Relaxed structures: P-421c Pd4Se(001) on P6/mmm HfB2(11-20)

2 cells of Pd4Se(001) on 3 of HfB2(11-20), with [010] along [1-100]; the film is strained by +3.3% and −0.8% in the plane and −1.4% along its normal. The learned potential PET-MAD placed the film on the substrate, for up to three pairs of terminations. DFT then relaxed up to 6 Å on each side of the interface, with the rest of the substrate held and the rest of the film rigid, and the same atoms of each slab alone.

The interface (48 B, 24 Hf, 40 Pd and 10 Se atoms), relaxed in r2SCAN+rVV10:
122
Lattice="0 5.4261 0 -10.4261 0 0 0 0 40.32" pbc="T T F"
Hf -6.95 2.712 7.394
Hf -3.475 2.712 7.394
Hf 0 2.712 7.394
B -8.689 0.867 7.475
B -5.214 0.867 7.475
B -1.738 0.867 7.475
B -8.687 4.552 7.471
B -5.211 4.552 7.471
B -1.736 4.552 7.471
Hf -10.425 -0.001 8.975
Hf -6.949 -0.001 8.975
Hf -3.474 -0.001 8.975
B -8.688 1.81 8.982
B -5.213 1.81 8.982
B -1.738 1.81 8.982
B -8.687 3.615 8.984
B -5.212 3.615 8.984
B -1.736 3.615 8.984
Hf -6.951 2.714 10.542
Hf -3.476 2.714 10.542
Hf 0 2.714 10.542
B -8.688 0.905 10.562
B -5.212 0.905 10.562
B -1.737 0.905 10.562
B -8.687 4.521 10.562
B -5.212 4.521 10.562
B -1.736 4.521 10.562
Hf -6.951 0 12.117
Hf -3.475 0 12.117
Hf 0 0 12.117
B -8.688 1.809 12.117
B -5.213 1.809 12.117
B -1.738 1.809 12.117
B -8.688 3.617 12.117
B -5.213 3.617 12.117
B -1.738 3.617 12.117
B -8.692 0.905 13.681
B -5.211 0.902 13.683
B -1.737 0.902 13.685
Hf -6.951 2.713 13.673
Hf -3.472 2.712 13.673
Hf -0.004 2.714 13.673
B -8.691 4.523 13.683
B -5.21 4.521 13.681
B -1.738 4.523 13.685
B -8.695 1.809 15.243
B -5.209 1.804 15.247
B -8.694 3.621 15.248
B -5.207 3.616 15.242
Hf -6.951 5.426 15.237
Hf -0.013 0 15.259
B -1.735 1.809 15.257
B -1.741 3.616 15.257
Hf -3.463 5.425 15.258
B -8.697 0.9 16.824
B -5.21 0.879 16.843
Hf -6.952 2.713 16.801
Hf -3.466 2.705 16.769
Hf -0.01 2.719 16.768
B -8.693 4.546 16.845
B -5.205 4.525 16.822
B -1.733 0.888 16.895
B -1.744 4.535 16.893
B -5.268 1.836 18.332
B -8.644 1.859 18.279
B -8.633 3.588 18.334
B -5.256 3.564 18.275
B -1.729 1.834 18.395
B -1.747 3.59 18.395
Hf -6.95 5.424 18.414
Hf -10.396 0.029 18.498
Hf -3.509 5.395 18.491
Pd -3.519 2.557 19.485
Pd -10.38 2.855 19.478
Pd -8.428 1.223 20.296
Pd -5.472 4.194 20.293
Pd -5.758 1.511 20.546
Pd -8.151 3.914 20.551
Pd -1.966 4.174 20.731
Pd -1.505 1.316 20.812
Se -4.011 0.064 21.772
Se -9.919 5.372 21.779
Pd -3.301 2.242 22.667
Pd -0.309 3.233 22.699
Pd -8.341 1.931 22.778
Pd -5.713 3.514 22.768
Pd -5.763 0.763 23.565
Pd -8.249 4.679 23.605
Pd -0.612 0.677 23.794
Pd -2.995 4.753 23.82
Se -1.806 2.706 24.633
Se -7.012 2.706 24.651
Pd -8.961 1.46 25.468
Pd -3.748 1.46 25.468
Pd -10.294 3.969 25.467
Pd -5.081 3.969 25.467
Pd -6.352 1.24 26.534
Pd -1.139 1.24 26.534
Pd -7.692 4.18 26.534
Pd -2.479 4.18 26.534
Se -9.628 0.002 27.407
Se -4.415 0.002 27.407
Pd -8.426 2.01 28.271
Pd -3.213 2.01 28.271
Pd -5.613 3.419 28.273
Pd -0.4 3.419 28.273
Pd -5.788 0.701 29.302
Pd -0.575 0.701 29.302
Pd -8.246 4.734 29.296
Pd -3.033 4.734 29.296
Se -7.018 2.716 30.186
Se -1.805 2.716 30.186
Pd -8.901 1.494 31.152
Pd -3.688 1.494 31.152
Pd -10.344 3.938 31.154
Pd -5.131 3.938 31.154
Pd -6.3 1.156 31.979
Pd -1.087 1.156 31.979
Pd -7.731 4.28 31.973
Pd -2.518 4.28 31.973
Se -9.62 0.004 32.982
Se -4.407 0.004 32.982

The strained slab of P-421c Pd4Se(001) alone (40 Pd and 10 Se atoms), relaxed in r2SCAN+rVV10:
50
Lattice="0 5.4261 0 -10.4261 0 0 0 0 25.92" pbc="T T F"
Pd -8.851 1.583 6.491
Pd -3.639 1.584 6.491
Pd -5.218 3.808 6.491
Pd -0.005 3.807 6.491
Pd -6.325 1.33 7.37
Pd -1.112 1.33 7.369
Pd -7.744 4.061 7.37
Pd -2.531 4.062 7.37
Se -9.641 5.408 8.102
Se -4.428 5.409 8.103
Pd -8.423 2.003 9.139
Pd -3.209 2.003 9.139
Pd -5.647 3.388 9.139
Pd -0.434 3.388 9.139
Pd -5.803 0.675 10.146
Pd -0.589 0.675 10.146
Pd -8.267 4.716 10.146
Pd -3.054 4.716 10.147
Se -7.035 2.695 11.045
Se -1.822 2.695 11.045
Pd -8.976 1.442 11.882
Pd -3.763 1.442 11.882
Pd -10.309 3.951 11.881
Pd -5.096 3.951 11.881
Pd -6.367 1.222 12.948
Pd -1.154 1.222 12.948
Pd -7.707 4.162 12.949
Pd -2.494 4.162 12.949
Se -9.642 5.41 13.822
Se -4.429 5.41 13.822
Pd -8.44 1.992 14.685
Pd -3.227 1.992 14.685
Pd -5.628 3.401 14.687
Pd -0.415 3.401 14.687
Pd -5.802 0.683 15.716
Pd -0.589 0.683 15.716
Pd -8.26 4.716 15.71
Pd -3.047 4.716 15.71
Se -7.033 2.697 16.601
Se -1.819 2.697 16.601
Pd -8.916 1.476 17.566
Pd -3.703 1.476 17.566
Pd -10.359 3.92 17.568
Pd -5.146 3.92 17.568
Pd -6.315 1.138 18.393
Pd -1.101 1.138 18.393
Pd -7.746 4.262 18.388
Pd -2.533 4.262 18.388
Se -9.634 5.412 19.396
Se -4.421 5.412 19.396

The interface (48 B, 24 Hf, 40 Pd and 10 Se atoms), relaxed in r2SCAN+rVV10:
122
Lattice="0 5.4261 0 -10.4261 0 0 0 0 38.4" pbc="T T F"
Hf -6.95 2.712 6.628
Hf -3.475 2.712 6.628
Hf 0 2.712 6.628
B -8.689 0.867 6.708
B -5.214 0.867 6.708
B -1.738 0.867 6.708
B -8.687 4.552 6.705
B -5.211 4.552 6.705
B -1.736 4.552 6.705
Hf -10.425 -0.001 8.209
Hf -6.949 -0.001 8.209
Hf -3.474 -0.001 8.209
B -8.688 1.81 8.216
B -5.213 1.81 8.216
B -1.738 1.81 8.216
B -8.687 3.615 8.218
B -5.212 3.615 8.218
B -1.736 3.615 8.218
B -8.688 0.905 9.796
B -5.212 0.905 9.796
B -1.737 0.905 9.796
Hf -6.951 2.714 9.776
Hf -3.476 2.714 9.776
Hf 0 2.714 9.776
B -8.687 4.521 9.796
B -5.212 4.521 9.796
B -1.736 4.521 9.796
Hf -6.951 0 11.351
Hf -3.475 0 11.351
Hf 0 0 11.351
B -8.688 1.809 11.351
B -5.213 1.809 11.351
B -1.738 1.809 11.351
B -8.688 3.617 11.351
B -5.213 3.617 11.351
B -1.738 3.617 11.351
B -8.687 0.902 12.923
B -5.219 0.902 12.92
B -1.736 0.901 12.91
Hf -10.421 2.711 12.903
Hf -6.954 2.713 12.909
Hf -3.479 2.711 12.899
B -8.689 4.521 12.921
B -5.219 4.522 12.915
B -1.735 4.521 12.912
B -8.688 1.806 14.5
B -5.223 1.808 14.488
B -1.734 1.805 14.461
B -8.69 3.62 14.491
B -5.219 3.619 14.474
B -1.734 3.615 14.463
Hf -10.42 5.422 14.489
Hf -6.956 5.422 14.494
Hf -3.48 5.423 14.48
Hf -6.951 2.718 16.035
Hf -3.478 2.707 15.994
Hf -0.004 2.708 16.019
B -8.699 0.89 16.118
B -5.22 0.898 16.1
B -1.737 0.884 16.058
B -8.692 4.539 16.118
B -5.215 4.536 16.085
B -1.736 4.53 16.06
B -1.751 1.83 17.504
B -1.741 3.576 17.498
Hf -3.469 0 17.648
B -8.714 1.84 17.613
B -5.181 1.828 17.63
B -8.702 3.577 17.588
B -5.195 3.579 17.554
Hf -6.931 0.024 17.721
Hf -0.033 0.002 17.758
Pd -3.362 2.735 18.756
Pd -0.215 2.698 18.807
Pd -6.901 2.858 18.788
Pd -8.674 1.08 19.664
Pd -5.117 1.021 19.838
Se -2.679 4.956 20.076
Se -6.966 4.842 20.507
Pd -0.609 0.54 20.785
Pd -9.4 3.732 20.849
Pd -4.599 3.754 21.059
Pd -1.669 3.213 21.461
Pd -7.065 2.843 21.912
Pd -3.109 0.833 22.051
Pd -8.389 0.526 22.235
Se -10.335 1.998 22.734
Se -5.062 1.908 22.868
Pd -3.624 3.809 23.631
Pd -0.973 5.304 23.647
Pd -9.036 3.771 23.743
Pd -6.078 5.209 23.694
Pd -8.802 1.141 24.769
Pd -3.589 1.141 24.769
Pd -6.418 2.56 24.77
Pd -1.205 2.56 24.77
Se -7.608 4.562 25.64
Se -2.395 4.562 25.64
Pd -5.671 0.393 26.502
Pd -0.458 0.393 26.502
Pd -9.551 3.311 26.503
Pd -4.338 3.311 26.503
Pd -8.29 0.62 27.532
Pd -3.076 0.62 27.532
Pd -6.929 3.089 27.53
Pd -1.716 3.089 27.53
Se -10.216 1.851 28.476
Se -5.003 1.851 28.476
Pd -8.984 3.858 29.252
Pd -3.771 3.858 29.252
Pd -6.238 5.275 29.261
Pd -1.025 5.275 29.261
Pd -8.704 1.059 30.338
Pd -3.491 1.059 30.338
Pd -6.522 2.646 30.326
Pd -1.309 2.646 30.326
Se -7.606 4.565 31.391
Se -2.393 4.565 31.391
Pd -5.61 0.453 31.837
Pd -0.397 0.453 31.837
Pd -9.626 3.279 31.826
Pd -4.413 3.279 31.826

The strained slab of P-421c Pd4Se(001) alone (40 Pd and 10 Se atoms), relaxed in r2SCAN+rVV10:
50
Lattice="0 5.4261 0 -10.4261 0 0 0 0 25.6" pbc="T T F"
Pd -6.368 2.449 6.611
Pd -1.138 2.447 6.607
Pd -8.824 1.231 6.662
Pd -3.595 1.227 6.665
Se -7.611 4.533 6.991
Se -2.397 4.521 6.994
Pd -5.747 0.27 8.092
Pd -0.539 0.267 8.097
Pd -9.493 3.411 8.099
Pd -4.287 3.407 8.094
Pd -8.297 0.49 9.2
Pd -3.086 0.485 9.203
Pd -6.941 3.131 9.173
Pd -1.731 3.127 9.168
Se -10.221 1.819 9.963
Se -5.008 1.818 9.962
Pd -9.027 3.785 10.916
Pd -3.814 3.783 10.914
Pd -6.178 5.245 10.903
Pd -0.966 5.243 10.904
Pd -8.799 1.094 11.941
Pd -3.586 1.094 11.941
Pd -6.415 2.514 11.942
Pd -1.202 2.514 11.942
Se -7.604 4.515 12.813
Se -2.391 4.515 12.813
Pd -5.668 0.346 13.674
Pd -0.454 0.346 13.674
Pd -9.548 3.264 13.675
Pd -4.335 3.264 13.675
Pd -8.286 0.573 14.704
Pd -3.073 0.573 14.704
Pd -6.925 3.042 14.703
Pd -1.712 3.042 14.703
Se -10.213 1.805 15.649
Se -4.999 1.805 15.649
Pd -8.981 3.811 16.425
Pd -3.768 3.811 16.425
Pd -6.234 5.229 16.433
Pd -1.021 5.229 16.433
Pd -8.701 1.012 17.511
Pd -3.488 1.012 17.511
Pd -6.519 2.6 17.498
Pd -1.306 2.6 17.498
Se -7.603 4.518 18.563
Se -2.39 4.518 18.563
Pd -5.606 0.407 19.009
Pd -0.393 0.407 19.009
Pd -9.623 3.232 18.998
Pd -4.41 3.232 18.998

The interface (48 B, 24 Hf, 40 Pd and 10 Se atoms), relaxed in r2SCAN+rVV10:
122
Lattice="0 5.4261 0 -10.4261 0 0 0 0 38.4" pbc="T T F"
Hf -6.95 2.712 6.527
Hf -3.475 2.712 6.527
Hf 0 2.712 6.527
B -8.689 0.867 6.607
B -5.214 0.867 6.607
B -1.738 0.867 6.607
B -8.687 4.552 6.604
B -5.211 4.552 6.604
B -1.736 4.552 6.604
Hf -10.425 -0.001 8.107
Hf -6.949 -0.001 8.107
Hf -3.474 -0.001 8.107
B -8.688 1.81 8.115
B -5.213 1.81 8.115
B -1.738 1.81 8.115
B -8.687 3.615 8.117
B -5.212 3.615 8.117
B -1.736 3.615 8.117
B -8.688 0.905 9.695
B -5.212 0.905 9.695
B -1.737 0.905 9.695
Hf -6.951 2.714 9.674
Hf -3.476 2.714 9.674
Hf 0 2.714 9.674
B -8.687 4.521 9.694
B -5.212 4.521 9.694
B -1.736 4.521 9.694
Hf -6.951 0 11.25
Hf -3.475 0 11.25
Hf 0 0 11.25
B -8.688 1.809 11.25
B -5.213 1.809 11.25
B -1.738 1.809 11.25
B -8.688 3.617 11.25
B -5.213 3.617 11.25
B -1.738 3.617 11.25
B -8.687 0.903 12.809
B -5.211 0.904 12.822
B -1.74 0.905 12.814
Hf -6.947 2.713 12.806
Hf -3.477 2.713 12.813
Hf 0 2.714 12.799
B -8.686 4.522 12.81
B -5.212 4.522 12.824
B -1.74 4.522 12.816
Hf -10.424 0 14.373
B -8.686 1.806 14.364
B -5.214 1.804 14.397
B -1.736 1.805 14.375
B -8.687 3.614 14.366
B -5.212 3.615 14.4
B -1.737 3.619 14.382
Hf -6.951 5.423 14.387
Hf -3.474 5.423 14.382
Hf -10.424 2.714 15.898
Hf -6.96 2.711 15.917
B -8.692 0.885 15.96
B -5.22 0.891 15.997
B -1.729 0.895 15.963
Hf -3.463 2.715 15.976
B -8.695 4.536 15.973
B -5.225 4.54 16.014
B -1.721 4.534 15.975
B -8.697 1.827 17.413
B -1.734 1.845 17.428
B -8.711 3.552 17.398
B -5.174 1.821 17.484
B -5.168 3.551 17.48
B -1.748 3.591 17.503
Hf -3.445 5.402 17.547
Hf -6.976 0.025 17.607
Hf -0.017 0.013 17.566
Pd -10.303 2.68 18.693
Pd -7.159 2.739 18.705
Pd -2.353 1.714 19.429
Se -4.708 4.092 19.549
Pd -5.017 1.31 19.588
Pd -1.83 4.47 19.621
Se -9.338 4.993 19.901
Pd -6.925 4.958 20.332
Pd -0.256 1.079 21.115
Pd -8.704 3.012 21.141
Se -6.564 1.908 21.626
Se -2.103 2.508 21.771
Pd -0.541 4.185 22.627
Pd -2.911 0.298 22.696
Pd -8.263 0.405 22.685
Pd -5.962 4.115 22.803
Pd -5.604 1.493 23.783
Pd -0.444 1.567 23.805
Pd -3.272 2.999 23.794
Pd -8.456 2.966 23.851
Se -9.642 4.978 24.625
Se -4.429 4.978 24.625
Pd -7.705 0.809 25.486
Pd -2.492 0.809 25.486
Pd -6.372 3.726 25.487
Pd -1.159 3.726 25.487
Pd -10.316 1.02 26.554
Pd -5.103 1.02 26.554
Pd -8.976 3.506 26.553
Pd -3.763 3.506 26.553
Se -7.037 2.267 27.393
Se -1.825 2.267 27.393
Pd -8.259 0.252 28.285
Pd -3.046 0.252 28.285
Pd -5.817 4.281 28.284
Pd -0.604 4.281 28.284
Pd -5.667 1.571 29.289
Pd -0.454 1.571 29.289
Pd -8.408 2.967 29.289
Pd -3.195 2.967 29.289
Se -9.645 4.979 30.304
Se -4.432 4.979 30.304
Pd -7.743 0.87 31.091
Pd -2.53 0.87 31.091
Pd -6.337 3.67 31.093
Pd -1.124 3.67 31.093
Pd -5.237 1.178 31.912
Pd -0.023 1.178 31.912
Pd -8.842 3.354 31.913
Pd -3.629 3.354 31.913

The strained slab of P-421c Pd4Se(001) alone (40 Pd and 10 Se atoms), relaxed in r2SCAN+rVV10:
50
Lattice="0 5.4261 0 -10.4261 0 0 0 0 25.92" pbc="T T F"
Se -9.651 4.979 6.558
Se -4.437 4.978 6.558
Pd -7.737 0.735 7.522
Pd -2.524 0.737 7.522
Pd -6.349 3.793 7.522
Pd -1.137 3.794 7.522
Pd -10.326 1.013 8.398
Pd -5.113 1.012 8.398
Pd -8.973 3.517 8.396
Pd -3.76 3.517 8.397
Se -7.043 2.264 9.3
Se -1.83 2.265 9.3
Pd -8.257 0.245 10.207
Pd -3.043 0.245 10.207
Pd -5.83 4.284 10.208
Pd -0.617 4.284 10.207
Pd -5.64 1.573 11.23
Pd -0.427 1.573 11.23
Pd -8.449 2.956 11.227
Pd -3.236 2.956 11.227
Se -9.65 4.976 12.107
Se -4.437 4.976 12.107
Pd -7.713 0.808 12.968
Pd -2.5 0.808 12.968
Pd -6.38 3.725 12.97
Pd -1.167 3.725 12.97
Pd -10.324 1.019 14.036
Pd -5.111 1.019 14.036
Pd -8.984 3.505 14.036
Pd -3.771 3.505 14.036
Se -7.046 2.266 14.875
Se -1.833 2.266 14.875
Pd -8.267 0.251 15.768
Pd -3.054 0.251 15.768
Pd -5.825 4.28 15.767
Pd -0.612 4.28 15.767
Pd -5.675 1.57 16.772
Pd -0.462 1.57 16.772
Pd -8.416 2.966 16.772
Pd -3.203 2.966 16.772
Se -9.653 4.978 17.786
Se -4.44 4.978 17.786
Pd -7.751 0.868 18.573
Pd -2.538 0.868 18.573
Pd -6.345 3.669 18.575
Pd -1.132 3.669 18.575
Pd -5.245 1.177 19.394
Pd -0.032 1.177 19.394
Pd -8.85 3.352 19.396
Pd -3.637 3.352 19.396
